Relaxed point defects in Zn3Se2S (Cc)

Each is one defect in a periodic cell, named by the atoms that it adds and removes. Nearby atoms may have rearranged, and its site needn't be the most stable one. Unless it was free, the lattice is the bulk crystal's, which may come from another functional.

V in place of one Zn atom (S8Se16VZn23, charge +2, atomic moments summing to 1 μB), relaxed in HSE06:
48
Lattice="-5.6837 5.9117 6.4326 -5.6837 -5.9117 6.4326 7.9661 5.9117 6.4333" pbc="T T T"
Zn -1.099 -0.962 3.186
V -1.119 2.883 3.276
Se 1.118 2.974 4.002
S -2.211 1.075 4.059
Zn -5.642 -5.079 6.42
Zn -2.242 -2.864 6.502
Zn -5.553 -0.896 6.509
Zn -2.255 0.956 6.51
Zn -5.702 3.035 6.534
Zn 4.628 4.921 6.505
Zn 1.108 3.029 6.586
Zn -2.148 4.89 6.591
S -3.361 -0.957 7.268
Se 0.04 0.982 7.297
Se -3.386 2.941 7.314
Se 3.429 2.933 7.254
S 6.836 4.948 7.292
S 0.05 4.956 7.3
Zn -3.38 -0.833 9.606
Zn 0.095 0.968 9.748
Zn -6.683 1.072 9.708
Zn 3.392 2.878 9.7
Zn 0.006 5.008 9.665
Zn -3.281 6.807 9.667
Zn 3.44 6.924 9.719
Zn -0.02 8.789 9.719
Zn -3.385 2.882 9.767
Se -7.899 -1.089 10.48
Se -1.125 -1.006 10.502
S -4.515 0.968 10.521
S 2.321 0.962 10.518
Se -7.949 2.994 10.496
Se -1.059 2.977 10.528
Se -4.52 4.917 10.515
Se 2.316 4.917 10.52
S -1.119 6.882 10.5
Se 2.292 8.895 10.53
Zn -1.154 6.833 12.846
Zn -4.541 0.929 12.877
Zn -1.22 3.029 12.947
Zn -4.446 4.916 12.959
Se -9.039 0.993 13.667
Se -2.238 0.983 13.731
Se -5.635 2.935 13.72
S -2.233 4.957 13.729
Se 1.141 6.911 13.727
Se 1.209 2.937 13.783
Zn -2.352 4.972 16.052

V in place of one Zn atom (S8Se16VZn23, charge +1, atomic moments summing to 1.8 μB), relaxed in HSE06:
48
Lattice="-5.6837 5.9117 6.4326 -5.6837 -5.9117 6.4326 7.9661 5.9117 6.4333" pbc="T T T"
Zn -1.122 -0.943 3.205
V -1.122 2.872 3.277
S -2.24 0.99 4.074
Se 1.177 2.984 4.054
Zn -5.661 -5.037 6.42
Zn -2.261 -2.872 6.509
Zn -5.569 -0.935 6.509
Zn -2.267 0.933 6.476
Zn -5.698 3.039 6.523
Zn 4.639 4.925 6.514
Zn 1.123 3.035 6.552
Zn -2.164 4.908 6.554
S -3.371 -0.96 7.282
Se 0.034 0.989 7.292
Se -3.381 2.938 7.299
Se 3.442 2.935 7.275
S 0.041 4.954 7.298
S 6.849 4.951 7.293
Zn -3.387 -0.865 9.63
Zn -6.708 1.023 9.724
Zn 0.099 0.981 9.74
Zn -3.404 2.883 9.747
Zn 3.407 2.878 9.719
Zn 0.001 5.001 9.657
Zn -3.294 6.856 9.703
Zn 3.47 6.909 9.725
Zn -0.01 8.791 9.726
Se -7.919 -1.017 10.497
Se -1.111 -0.995 10.505
S -4.515 0.97 10.514
S 2.319 0.962 10.512
Se -7.933 2.984 10.502
Se -1.083 2.978 10.51
Se -4.52 4.921 10.508
Se 2.31 4.917 10.511
S -1.109 6.88 10.506
Se 2.304 8.894 10.515
Zn -4.547 0.925 12.871
Zn -1.184 3.032 12.941
Zn -1.142 6.832 12.858
Zn -4.449 4.923 12.953
Se -9.053 0.993 13.696
Se -2.243 0.989 13.724
Se -5.641 2.936 13.721
Se 1.187 2.936 13.716
S -2.237 4.954 13.726
Se 1.158 6.911 13.723
Zn -2.306 4.984 16.066

V in place of one Zn atom (S8Se16VZn23, atomic moments summing to 2.6 μB), relaxed in HSE06:
48
Lattice="-5.6837 5.9117 6.4326 -5.6837 -5.9117 6.4326 7.9661 5.9117 6.4333" pbc="T T T"
Zn -1.107 -0.985 3.192
V -1.25 2.797 3.385
S -2.316 0.779 4.121
Se 1.168 3.002 4.068
Zn -2.278 -2.879 6.52
Zn -5.589 -0.984 6.52
Zn -2.278 0.889 6.475
Zn -5.68 3.041 6.494
Zn 1.137 3.045 6.508
Zn -2.172 4.948 6.507
Zn 4.656 4.926 6.515
S -3.385 -0.976 7.315
Se 0.04 0.993 7.283
Se -3.363 2.942 7.273
Se 3.451 2.94 7.284
S 0.039 4.963 7.285
S 6.872 4.956 7.28
Zn -0.015 4.996 9.64
Zn -3.401 -0.909 9.665
Zn -6.697 1.038 9.716
Zn 0.108 0.994 9.729
Zn -3.406 2.896 9.723
Zn 3.406 2.885 9.728
Zn -3.31 6.93 9.736
Zn 3.467 6.871 9.718
Zn 0.006 8.799 9.731
Se -1.092 -0.982 10.503
Se -7.919 -0.901 10.492
S -4.495 0.981 10.504
S 2.316 0.967 10.508
Se -7.935 2.968 10.512
Se -1.099 2.978 10.502
Se -4.503 4.938 10.5
Se 2.277 4.91 10.506
S -1.098 6.885 10.503
Se 2.33 8.898 10.488
Zn -4.539 0.93 12.858
Zn 2.277 0.941 12.864
Zn -1.125 3.041 12.943
Zn -4.441 4.925 12.946
Zn -1.124 6.84 12.858
Se -9.067 0.997 13.722
Se -2.232 0.993 13.708
Se -5.643 2.941 13.72
Se 1.182 2.947 13.738
S -2.228 4.961 13.715
Se 1.184 6.916 13.707
Zn -2.257 5.016 16.073

V in place of one Zn atom (S8Se16VZn23, charge -1, atomic moments summing to 3.1 μB), relaxed in HSE06:
48
Lattice="-5.6837 5.9117 6.4326 -5.6837 -5.9117 6.4326 7.9661 5.9117 6.4333" pbc="T T T"
Zn -1.104 -0.945 3.211
V -1.372 2.807 3.38
S -2.311 0.764 4.145
Se 1.13 2.981 4.05
Zn -2.286 -2.881 6.513
Zn -5.589 -1.009 6.497
Zn -2.285 0.873 6.458
Zn -5.681 3.04 6.494
Zn 1.152 3.04 6.465
Zn 4.668 4.933 6.52
Zn -2.185 4.959 6.497
S -3.389 -0.985 7.33
Se 0.037 1.001 7.282
Se -3.359 2.936 7.27
Se 3.464 2.939 7.285
S 0.035 4.948 7.28
S 6.883 4.956 7.286
Zn 0 4.992 9.636
Zn -3.415 -0.957 9.688
Zn -6.709 1.017 9.733
Zn 0.099 0.999 9.725
Zn -3.407 2.884 9.717
Zn 3.409 2.89 9.735
Zn 3.536 6.913 9.724
Zn 0.017 8.795 9.736
Zn -3.314 6.953 9.765
Se -1.085 -0.988 10.504
Se -7.958 -0.87 10.513
S -4.496 0.969 10.502
S 2.298 0.978 10.496
Se -7.926 2.978 10.507
Se -1.103 2.983 10.496
Se -4.491 4.929 10.501
Se 2.291 4.931 10.479
S -1.082 6.879 10.507
Se 2.332 8.905 10.487
Zn -4.538 0.915 12.855
Zn 2.276 0.96 12.86
Zn -4.442 4.931 12.946
Zn -1.111 6.833 12.865
Zn -1.09 3.041 12.958
Se -9.071 1.003 13.747
Se -2.233 1 13.703
Se -5.641 2.935 13.716
Se 1.198 2.947 13.719
S -2.228 4.955 13.713
Se 1.196 6.908 13.712
Zn -2.246 5.02 16.078

V in place of one Zn atom (S8Se16VZn23, charge +3), relaxed in HSE06:
48
Lattice="-5.6837 5.9117 6.4326 -5.6837 -5.9117 6.4326 7.9661 5.9117 6.4333" pbc="T T T"
Zn -1.073 -0.982 3.168
V -1.109 2.893 3.265
S -2.165 1.141 4.031
Se 1.061 2.965 3.99
Zn -5.621 -5.128 6.405
Zn -2.22 -2.858 6.496
Zn -5.535 -0.853 6.502
Zn -5.713 3.031 6.546
Zn 4.62 4.915 6.501
Zn -2.247 0.961 6.561
Zn 1.097 3.028 6.635
Zn -2.142 4.887 6.658
S -3.358 -0.962 7.262
Se 0.045 0.97 7.297
Se -3.392 2.942 7.312
Se 3.421 2.934 7.251
S 6.826 4.946 7.287
S 0.055 4.966 7.306
Zn -3.358 -0.795 9.587
Zn -3.259 6.758 9.639
Zn -6.653 1.127 9.692
Zn 3.391 2.878 9.692
Zn 0.006 5.014 9.674
Zn 3.397 6.927 9.704
Zn -0.021 8.786 9.714
Zn 0.087 0.959 9.753
Zn -3.375 2.88 9.773
Se -7.861 -1.16 10.459
Se -1.13 -1.016 10.502
S -4.51 0.966 10.525
S 2.318 0.968 10.519
Se -7.955 3.004 10.495
Se -1.048 2.976 10.528
Se -4.515 4.914 10.517
Se 2.318 4.912 10.527
S -1.123 6.887 10.5
Se 2.291 8.894 10.545
Zn -1.168 6.84 12.841
Zn -4.537 0.936 12.88
Zn -1.265 3.026 12.934
Zn -4.443 4.907 12.957
Se -9.036 1.004 13.651
Se -2.233 0.975 13.731
Se -5.626 2.934 13.721
S -2.23 4.961 13.727
Se 1.125 6.907 13.728
Se 1.197 2.936 13.837
Zn -2.427 4.969 16.025

V in place of one Zn atom (S8Se16VZn23, charge -3, atomic moments summing to 3 μB), relaxed in HSE06:
48
Lattice="-5.6837 5.9117 6.4326 -5.6837 -5.9117 6.4326 7.9661 5.9117 6.4333" pbc="T T T"
Zn -1.071 -1.042 3.166
V -1.5 2.845 3.548
S -2.24 0.663 4.125
Se 1.052 2.979 4.062
Zn -5.691 -4.912 6.441
Zn -2.24 0.893 6.413
Zn -2.149 4.895 6.441
Zn -2.316 -2.883 6.54
Zn -5.6 -1.055 6.507
Zn -5.682 3.043 6.474
Zn 1.137 3.041 6.467
Zn 4.666 4.926 6.507
S -3.39 -0.965 7.334
Se 0.056 0.996 7.303
Se -3.364 2.918 7.255
Se 3.462 2.938 7.297
S 0.042 4.946 7.299
S 6.884 4.96 7.25
Zn 0.01 5.013 9.649
Zn -3.453 -0.975 9.689
Zn 0.088 0.982 9.74
Zn -6.666 1.101 9.683
Zn -3.396 2.878 9.702
Zn 3.634 6.96 9.698
Zn 0.029 8.788 9.742
Zn 3.375 2.9 9.751
Zn -3.352 6.967 9.763
Se -1.116 -1.005 10.494
Se -7.939 -0.751 10.481
S -4.482 0.973 10.511
S 2.286 0.971 10.504
Se -7.96 2.97 10.527
Se -1.087 2.989 10.504
Se -4.476 4.914 10.507
Se 2.309 4.976 10.479
S -1.112 6.889 10.498
Se 2.356 8.915 10.468
Zn -4.539 0.902 12.859
Zn -4.444 4.927 12.948
Zn -1.115 6.837 12.852
Zn -1.073 3.041 12.974
Se -9.063 0.966 13.747
Se -2.232 0.996 13.687
Se -5.653 2.928 13.711
S -2.229 4.957 13.696
Se 1.197 6.907 13.671
Se 1.176 2.94 13.828
Zn -2.218 5.031 16.055

V in place of one Zn atom (S8Se16VZn23, charge -2, atomic moments summing to 3.6 μB), relaxed in HSE06:
48
Lattice="-5.6837 5.9117 6.4326 -5.6837 -5.9117 6.4326 7.9661 5.9117 6.4333" pbc="T T T"
Zn -1.094 -1 3.18
V -1.42 2.839 3.492
S -2.268 0.71 4.128
Se 1.093 2.979 4.077
Zn -2.25 0.887 6.423
Zn -2.306 -2.883 6.536
Zn -5.603 -1.041 6.51
Zn -5.677 3.041 6.473
Zn 1.138 3.04 6.481
Zn -2.158 4.917 6.461
Zn 4.667 4.926 6.513
S -3.392 -0.971 7.332
Se 0.049 0.993 7.299
Se -3.361 2.924 7.256
Se 3.464 2.939 7.298
S 0.041 4.951 7.296
S 6.884 4.956 7.262
Zn 0.006 5.005 9.648
Zn -3.441 -0.969 9.687
Zn 0.095 0.988 9.737
Zn -6.687 1.07 9.702
Zn -3.402 2.881 9.702
Zn 3.392 2.895 9.75
Zn 3.594 6.93 9.7
Zn 0.024 8.792 9.739
Zn -3.338 6.959 9.763
Se -1.105 -0.999 10.5
Se -7.946 -0.795 10.493
S -4.49 0.974 10.506
S 2.294 0.973 10.502
Se -7.945 2.974 10.525
Se -1.096 2.985 10.493
Se -4.489 4.918 10.501
Se 2.301 4.955 10.487
S -1.1 6.887 10.503
Se 2.351 8.908 10.467
Zn -4.541 0.91 12.856
Zn 2.272 0.986 12.872
Zn -4.446 4.927 12.943
Zn -1.114 6.84 12.86
Zn -1.083 3.041 12.958
Se -9.068 0.978 13.746
Se -2.233 0.998 13.687
Se -5.649 2.932 13.714
S -2.23 4.956 13.695
Se 1.196 6.91 13.687
Se 1.172 2.94 13.788
Zn -2.229 5.027 16.055
